Relaxed crystal structures

SrNiSn2 (Cmcm), relaxed in r2SCAN+rVV10:
{"group": "Cmcm", "cell": {"a": 4.585, "b": 18.498, "c": 4.525}, "sites": [["Sr", "4c", 0, 0.1093, 0.25], ["Ni", "4c", 0, 0.3177, 0.25], ["Sn", "4c", 0, 0.4529, 0.25], ["Sn", "4c", 0, 0.7486, 0.25]]}

SrNiAs2 (Cmcm), relaxed in r2SCAN+rVV10:
{"group": "Cmcm", "cell": {"a": 4.395, "b": 16.285, "c": 4.407}, "sites": [["Sr", "4c", 0, 0.1054, 0.25], ["Ni", "4c", 0, 0.3123, 0.25], ["As", "4c", 0, 0.4569, 0.25], ["As", "4c", 0, 0.7493, 0.25]]}

SrNi2Si (P63/mmc), relaxed in r2SCAN+rVV10:
{"group": "P6_3/mmc", "cell": {"a": 3.993, "c": 10.473}, "sites": [["Sr", "2c", "1/3", "2/3", 0.25], ["Ni", "4f", "1/3", "2/3", 0.5338], ["Si", "2a", 0, 0, 0]]}
